Relaxed structures: P6/mmm NbB2(0001) on Fm-3m TaN(100)

8 cells of NbB2(0001) on 7 of TaN(100), with [11-20] along [011]; the film is strained by +1.2% and +0.2% in the plane and −0.3% along its normal. The learned potential PET-MAD placed the film on the substrate, for up to three pairs of terminations. DFT then relaxed up to 6 Å on each side of the interface, with the rest of the substrate held and the rest of the film rigid, and the same atoms of each slab alone.

The interface (64 B, 42 N, 32 Nb and 42 Ta atoms), relaxed in r2SCAN+rVV10:
180
Lattice="3.1032 0 0 0 21.7221 0 0 0 38.4" pbc="T T F"
N 2.826 3.003 6.56
N 2.826 6.106 6.56
N 2.826 9.209 6.56
N 2.826 12.312 6.56
N 2.826 15.415 6.56
N 2.826 18.518 6.56
N 2.826 21.622 6.56
Ta 1.272 1.448 6.921
Ta 1.272 4.551 6.921
Ta 1.272 7.654 6.921
Ta 1.272 10.757 6.921
Ta 1.272 13.86 6.921
Ta 1.272 16.963 6.921
Ta 1.272 20.067 6.921
Ta 2.865 3.025 8.847
Ta 2.865 6.128 8.847
Ta 2.865 9.231 8.847
Ta 2.865 12.334 8.847
Ta 2.865 15.437 8.847
Ta 2.865 18.54 8.847
Ta 2.865 21.644 8.847
N 1.314 1.476 9.098
N 1.314 4.58 9.098
N 1.314 7.683 9.098
N 1.314 10.786 9.098
N 1.314 13.889 9.098
N 1.314 16.992 9.098
N 1.314 20.095 9.098
N 2.802 3.011 11.101
N 2.802 6.114 11.101
N 2.802 9.217 11.101
N 2.802 12.32 11.101
N 2.802 15.423 11.101
N 2.802 18.526 11.101
N 2.802 21.629 11.101
Ta 1.259 1.462 11.313
Ta 1.259 4.565 11.313
Ta 1.259 7.668 11.313
Ta 1.259 10.771 11.313
Ta 1.259 13.874 11.313
Ta 1.259 16.978 11.313
Ta 1.259 20.081 11.313
Ta 3.098 0.093 13.31
Ta 3.102 3.185 13.317
Ta 0 6.271 13.32
Ta 0.024 9.41 13.271
Ta 0.021 12.507 13.296
Ta 0.028 15.575 13.292
Ta 0.018 18.69 13.274
N 1.541 1.63 13.622
N 1.544 4.729 13.63
N 1.553 7.821 13.561
N 1.56 10.952 13.596
N 1.557 14.032 13.645
N 1.561 17.127 13.591
N 1.542 20.258 13.566
N 3.062 9.387 15.444
N 3.057 3.156 15.48
N 3.055 18.612 15.465
N 3.071 0.095 15.623
N 3.072 6.212 15.62
N 3.065 12.433 15.562
N 3.057 15.571 15.552
Ta 1.513 7.904 15.735
Ta 1.521 20.106 15.736
Ta 1.503 10.858 15.797
Ta 1.515 14.003 15.821
Ta 1.493 17.12 15.793
Ta 1.499 1.683 15.917
Ta 1.493 4.599 15.924
Ta 3.086 6.676 17.799
Ta 0.021 12.536 17.812
Ta 0.031 15.526 17.808
Ta 3.103 21.363 17.798
Ta 0.006 9.564 17.858
Ta 0.027 18.489 17.858
N 1.541 1.148 17.975
N 1.535 5.169 17.973
N 1.567 11.045 18.066
N 1.582 17.012 18.074
Ta 1.56 3.157 18.433
N 1.57 14.026 18.439
N 1.541 7.919 18.811
N 1.545 20.126 18.827
Nb 1.552 0.545 20.214
Nb 1.546 5.769 20.21
Nb 1.564 11.21 20.274
Nb 0.016 14.024 20.277
Nb 1.569 16.834 20.276
Nb 0.009 8.473 20.387
Nb 0.012 19.564 20.396
Nb 0.011 3.158 20.596
B 1.565 13.074 21.825
B 1.566 14.966 21.827
B 0.006 6.724 21.918
B 1.56 7.626 21.941
B 1.561 9.48 21.905
B 0.011 10.368 21.888
B 0.013 12.184 21.854
B 0.014 15.856 21.856
B 0.013 17.671 21.893
B 1.563 18.558 21.91
B 1.561 20.412 21.947
B 0.008 21.314 21.921
B 0.008 1.335 21.969
B 1.561 2.239 22.035
B 1.56 4.076 22.035
B 0.007 4.981 21.968
Nb 0.012 14.019 23.542
Nb 1.562 0.438 23.627
Nb 1.562 5.878 23.625
Nb 0.01 8.581 23.59
Nb 1.563 11.303 23.569
Nb 1.565 16.734 23.571
Nb 0.01 19.456 23.592
Nb 0.01 3.158 23.668
B 0.011 1.349 25.239
B 1.562 2.251 25.239
B 1.562 4.064 25.239
B 0.011 4.967 25.239
B 0.011 6.779 25.239
B 1.562 7.682 25.239
B 1.562 9.495 25.239
B 0.011 10.397 25.239
B 0.011 12.21 25.239
B 1.562 13.113 25.239
B 1.562 14.925 25.239
B 0.011 15.828 25.239
B 0.011 17.64 25.239
B 1.562 18.543 25.239
B 1.562 20.356 25.239
B 0.011 21.258 25.239
Nb 1.562 0.443 26.893
Nb 0.011 3.158 26.893
Nb 1.562 5.873 26.893
Nb 0.011 8.588 26.893
Nb 1.562 11.304 26.893
Nb 0.011 14.019 26.893
Nb 1.562 16.734 26.893
Nb 0.011 19.45 26.893
B 0.01 1.347 28.545
B 1.561 2.25 28.545
B 1.562 4.062 28.545
B 0.01 4.965 28.545
B 0.01 6.777 28.545
B 1.561 7.68 28.545
B 1.562 9.492 28.545
B 0.01 10.396 28.545
B 0.01 12.208 28.545
B 1.561 13.111 28.545
B 1.562 14.923 28.545
B 0.01 15.826 28.545
B 0.01 17.638 28.545
B 1.561 18.542 28.545
B 1.562 20.354 28.545
B 0.01 21.257 28.545
Nb 1.561 0.439 30.211
Nb 0.009 3.154 30.211
Nb 1.561 5.869 30.211
Nb 0.009 8.585 30.211
Nb 1.561 11.3 30.211
Nb 0.009 14.015 30.211
Nb 1.561 16.73 30.211
Nb 0.009 19.446 30.211
B 0.009 1.345 31.834
B 1.561 2.248 31.833
B 1.56 4.06 31.834
B 0.01 4.963 31.833
B 0.009 6.776 31.834
B 1.561 7.678 31.833
B 1.56 9.491 31.834
B 0.01 10.394 31.833
B 0.009 12.206 31.834
B 1.561 13.109 31.833
B 1.56 14.921 31.834
B 0.01 15.824 31.833
B 0.009 17.637 31.834
B 1.561 18.539 31.833
B 1.56 20.352 31.834
B 0.01 21.255 31.833

The strained slab of P6/mmm NbB2(0001) alone (64 B and 32 Nb atoms), relaxed in r2SCAN+rVV10:
96
Lattice="3.1032 0 0 0 21.7221 0 0 0 25.6" pbc="T T F"
Nb 1.351 0.323 7.122
Nb 2.902 3.038 7.122
Nb 1.351 5.753 7.122
Nb 2.902 8.469 7.122
Nb 1.351 11.184 7.122
Nb 2.902 13.899 7.122
Nb 1.351 16.614 7.122
Nb 2.902 19.33 7.122
B 2.902 1.231 8.596
B 1.351 2.13 8.596
B 1.351 3.946 8.596
B 2.902 4.845 8.596
B 2.902 6.661 8.596
B 1.351 7.561 8.596
B 1.351 9.377 8.596
B 2.902 10.276 8.596
B 2.902 12.092 8.596
B 1.351 12.991 8.596
B 1.351 14.807 8.596
B 2.902 15.706 8.596
B 2.902 17.523 8.596
B 1.351 18.422 8.596
B 1.351 20.238 8.596
B 2.902 21.137 8.596
Nb 1.351 0.323 10.269
Nb 2.902 3.038 10.269
Nb 1.351 5.753 10.269
Nb 2.902 8.469 10.269
Nb 1.351 11.184 10.269
Nb 2.902 13.899 10.269
Nb 1.351 16.615 10.269
Nb 2.902 19.33 10.269
B 2.902 1.229 11.919
B 1.351 2.132 11.919
B 1.351 3.944 11.919
B 2.902 4.847 11.919
B 2.902 6.66 11.919
B 1.351 7.562 11.919
B 1.351 9.375 11.919
B 2.902 10.277 11.919
B 2.902 12.09 11.919
B 1.351 12.993 11.919
B 1.351 14.806 11.919
B 2.902 15.708 11.919
B 2.902 17.521 11.919
B 1.351 18.423 11.919
B 1.351 20.236 11.919
B 2.902 21.139 11.919
Nb 1.351 0.323 13.573
Nb 2.902 3.038 13.573
Nb 1.351 5.753 13.573
Nb 2.902 8.469 13.573
Nb 1.351 11.184 13.573
Nb 2.902 13.899 13.573
Nb 1.351 16.614 13.573
Nb 2.902 19.33 13.573
B 2.902 1.227 15.226
B 1.35 2.13 15.225
B 1.35 3.942 15.226
B 2.901 4.846 15.225
B 2.902 6.657 15.226
B 1.35 7.561 15.225
B 1.35 9.373 15.226
B 2.901 10.276 15.225
B 2.902 12.088 15.226
B 1.35 12.991 15.225
B 1.35 14.803 15.226
B 2.901 15.707 15.225
B 2.902 17.518 15.226
B 1.35 18.422 15.225
B 1.35 20.234 15.226
B 2.901 21.137 15.225
Nb 1.349 0.319 16.891
Nb 2.901 3.034 16.891
Nb 1.349 5.75 16.891
Nb 2.901 8.465 16.891
Nb 1.349 11.18 16.891
Nb 2.901 13.895 16.891
Nb 1.349 16.611 16.891
Nb 2.901 19.326 16.891
B 2.901 1.225 18.514
B 1.35 2.128 18.513
B 1.349 3.941 18.514
B 2.902 4.843 18.513
B 2.901 6.656 18.514
B 1.35 7.559 18.513
B 1.349 9.371 18.514
B 2.902 10.274 18.513
B 2.901 12.086 18.514
B 1.35 12.989 18.513
B 1.349 14.802 18.514
B 2.902 15.704 18.513
B 2.901 17.517 18.514
B 1.35 18.42 18.513
B 1.349 20.232 18.514
B 2.902 21.135 18.513

The interface (64 B, 42 N, 32 Nb and 42 Ta atoms), relaxed in r2SCAN+rVV10:
180
Lattice="3.1032 0 0 0 21.7221 0 0 0 40.32" pbc="T T F"
N 2.826 3.003 7.431
N 2.826 6.106 7.431
N 2.826 9.209 7.431
N 2.826 12.312 7.431
N 2.826 15.415 7.431
N 2.826 18.518 7.431
N 2.826 21.622 7.431
Ta 1.272 1.448 7.792
Ta 1.272 4.551 7.792
Ta 1.272 7.654 7.792
Ta 1.272 10.757 7.792
Ta 1.272 13.86 7.792
Ta 1.272 16.963 7.792
Ta 1.272 20.067 7.792
Ta 2.865 3.025 9.717
Ta 2.865 6.128 9.717
Ta 2.865 9.231 9.717
Ta 2.865 12.334 9.717
Ta 2.865 15.437 9.717
Ta 2.865 18.54 9.717
Ta 2.865 21.644 9.717
N 1.314 1.476 9.969
N 1.314 4.58 9.969
N 1.314 7.683 9.969
N 1.314 10.786 9.969
N 1.314 13.889 9.969
N 1.314 16.992 9.969
N 1.314 20.095 9.969
N 2.802 3.011 11.972
N 2.802 6.114 11.972
N 2.802 9.217 11.972
N 2.802 12.32 11.972
N 2.802 15.423 11.972
N 2.802 18.526 11.972
N 2.802 21.629 11.972
Ta 1.259 1.462 12.184
Ta 1.259 4.565 12.184
Ta 1.259 7.668 12.184
Ta 1.259 10.771 12.184
Ta 1.259 13.874 12.184
Ta 1.259 16.978 12.184
Ta 1.259 20.081 12.184
Ta 2.961 0.036 14.189
Ta 2.947 3.057 14.202
Ta 2.939 6.233 14.193
Ta 2.96 9.251 14.192
Ta 3.007 12.38 14.172
Ta 3.009 15.509 14.17
Ta 3.01 18.628 14.171
N 1.39 4.646 14.322
N 1.432 10.806 14.423
N 1.455 13.959 14.4
N 1.458 17.061 14.402
N 1.432 20.205 14.421
N 1.405 1.541 14.467
N 1.402 7.748 14.465
N 2.946 3.062 16.408
N 2.948 6.201 16.403
N 2.928 12.383 16.426
N 2.945 15.487 16.388
N 2.927 18.59 16.424
Ta 1.379 4.623 16.469
N 2.945 9.293 16.507
N 2.948 21.688 16.506
Ta 1.377 13.927 16.634
Ta 1.361 17.035 16.634
Ta 1.364 10.879 16.685
Ta 1.378 20.089 16.678
Ta 1.389 1.496 16.796
Ta 1.394 7.751 16.8
N 1.389 4.626 18.511
N 1.388 1.873 18.633
N 1.387 7.376 18.636
N 1.384 10.932 18.712
Ta 2.938 12.629 18.662
N 1.386 14.134 18.721
N 1.391 16.827 18.725
Ta 2.94 18.328 18.657
N 1.38 20.029 18.707
Ta 2.938 3.191 19.314
Ta 2.937 6.055 19.318
Ta 2.93 15.477 19.801
Ta 2.928 10.065 20.048
Ta 2.93 20.882 20.049
B 1.376 3.688 21.297
B 1.376 5.535 21.297
B 2.929 11.899 21.273
B 2.93 13.65 21.277
B 2.931 17.294 21.284
B 2.931 19.045 21.273
B 1.376 0.178 21.43
B 2.928 1.039 21.398
B 2.928 8.181 21.395
B 1.377 9.044 21.43
B 2.927 2.784 21.489
B 2.927 6.438 21.493
B 1.377 10.954 21.51
B 1.378 14.578 21.451
B 1.379 16.366 21.453
B 1.378 19.989 21.509
Nb 1.375 1.893 23.134
Nb 2.925 4.609 23.092
Nb 1.375 7.328 23.135
Nb 1.376 12.769 23.083
Nb 2.928 15.471 23.112
Nb 1.376 18.174 23.084
Nb 2.927 10.029 23.151
Nb 2.927 20.913 23.151
B 2.926 0.984 24.74
B 2.926 2.806 24.743
B 1.374 3.708 24.719
B 1.374 5.51 24.719
B 2.926 6.413 24.743
B 2.926 8.235 24.741
B 1.375 10.955 24.736
B 2.926 11.858 24.712
B 2.927 13.666 24.709
B 1.375 14.567 24.739
B 1.375 16.374 24.738
B 2.927 17.275 24.709
B 2.927 19.083 24.713
B 1.375 19.986 24.736
B 1.375 0.082 24.753
B 1.374 9.137 24.753
Nb 1.375 1.894 26.385
Nb 2.926 4.609 26.385
Nb 1.375 7.325 26.385
Nb 2.926 10.04 26.385
Nb 1.375 12.755 26.385
Nb 2.926 15.47 26.385
Nb 1.375 18.186 26.385
Nb 2.926 20.901 26.385
B 1.375 0.085 28.039
B 2.926 0.988 28.039
B 2.926 2.8 28.039
B 1.375 3.703 28.039
B 1.375 5.516 28.039
B 2.926 6.418 28.039
B 2.926 8.231 28.039
B 1.375 9.134 28.039
B 1.375 10.946 28.039
B 2.926 11.849 28.039
B 2.926 13.662 28.039
B 1.375 14.564 28.039
B 1.375 16.377 28.039
B 2.926 17.279 28.039
B 2.926 19.092 28.039
B 1.375 19.995 28.039
Nb 1.376 1.894 29.669
Nb 2.928 4.61 29.669
Nb 1.376 7.325 29.669
Nb 2.928 10.04 29.669
Nb 1.376 12.755 29.669
Nb 2.928 15.471 29.669
Nb 1.376 18.186 29.669
Nb 2.928 20.901 29.669
B 1.375 0.086 31.388
B 2.926 0.987 31.386
B 2.926 2.801 31.388
B 1.375 3.703 31.386
B 1.375 5.516 31.388
B 2.926 6.418 31.386
B 2.926 8.231 31.388
B 1.375 9.133 31.386
B 1.375 10.947 31.388
B 2.926 11.848 31.386
B 2.926 13.662 31.388
B 1.375 14.564 31.386
B 1.375 16.377 31.388
B 2.926 17.279 31.386
B 2.926 19.092 31.388
B 1.375 19.994 31.386
Nb 1.377 1.895 32.873
Nb 2.928 4.61 32.873
Nb 1.377 7.325 32.873
Nb 2.928 10.04 32.873
Nb 1.377 12.756 32.873
Nb 2.928 15.471 32.873
Nb 1.377 18.186 32.873
Nb 2.928 20.901 32.873

The strained slab of P6/mmm NbB2(0001) alone (64 B and 32 Nb atoms), relaxed in r2SCAN+rVV10:
96
Lattice="3.1032 0 0 0 21.7221 0 0 0 25.6" pbc="T T F"
B 1.34 0.067 7.107
B 2.892 0.969 7.107
B 2.892 2.783 7.107
B 1.34 3.685 7.107
B 1.34 5.498 7.107
B 2.892 6.4 7.107
B 2.892 8.213 7.107
B 1.34 9.115 7.107
B 1.34 10.928 7.107
B 2.892 11.83 7.107
B 2.892 13.643 7.107
B 1.34 14.546 7.107
B 1.34 16.359 7.107
B 2.892 17.261 7.107
B 2.892 19.074 7.107
B 1.34 19.976 7.107
Nb 1.341 1.876 8.762
Nb 2.892 4.591 8.762
Nb 1.341 7.306 8.762
Nb 2.892 10.022 8.762
Nb 1.341 12.737 8.762
Nb 2.892 15.452 8.762
Nb 1.341 18.168 8.762
Nb 2.892 20.883 8.762
B 1.341 0.068 10.371
B 2.892 0.969 10.371
B 2.892 2.783 10.371
B 1.341 3.684 10.371
B 1.341 5.498 10.371
B 2.892 6.4 10.371
B 2.892 8.213 10.371
B 1.341 9.115 10.371
B 1.341 10.929 10.371
B 2.892 11.83 10.371
B 2.892 13.644 10.371
B 1.341 14.545 10.371
B 1.341 16.359 10.371
B 2.892 17.261 10.371
B 2.892 19.074 10.371
B 1.341 19.976 10.371
Nb 1.341 1.876 12.027
Nb 2.892 4.591 12.027
Nb 1.341 7.306 12.027
Nb 2.892 10.022 12.027
Nb 1.341 12.737 12.027
Nb 2.892 15.452 12.027
Nb 1.341 18.168 12.027
Nb 2.892 20.883 12.027
B 1.34 0.067 13.681
B 2.892 0.97 13.681
B 2.892 2.782 13.681
B 1.341 3.685 13.681
B 1.34 5.498 13.681
B 2.892 6.4 13.681
B 2.892 8.213 13.681
B 1.341 9.115 13.681
B 1.34 10.928 13.681
B 2.892 11.831 13.681
B 2.892 13.643 13.681
B 1.341 14.546 13.681
B 1.34 16.359 13.681
B 2.892 17.261 13.681
B 2.892 19.074 13.681
B 1.341 19.976 13.681
Nb 1.342 1.876 15.311
Nb 2.893 4.591 15.311
Nb 1.342 7.307 15.311
Nb 2.893 10.022 15.311
Nb 1.342 12.737 15.311
Nb 2.893 15.453 15.311
Nb 1.342 18.168 15.311
Nb 2.893 20.883 15.311
B 1.341 0.067 17.029
B 2.892 0.969 17.028
B 2.892 2.783 17.029
B 1.34 3.684 17.028
B 1.341 5.498 17.029
B 2.892 6.4 17.028
B 2.892 8.213 17.029
B 1.34 9.115 17.028
B 1.341 10.928 17.029
B 2.892 11.83 17.028
B 2.892 13.644 17.029
B 1.34 14.545 17.028
B 1.341 16.359 17.029
B 2.892 17.261 17.028
B 2.892 19.074 17.029
B 1.34 19.976 17.028
Nb 1.342 1.876 18.515
Nb 2.894 4.592 18.515
Nb 1.342 7.307 18.515
Nb 2.894 10.022 18.515
Nb 1.342 12.737 18.515
Nb 2.894 15.453 18.515
Nb 1.342 18.168 18.515
Nb 2.894 20.883 18.515
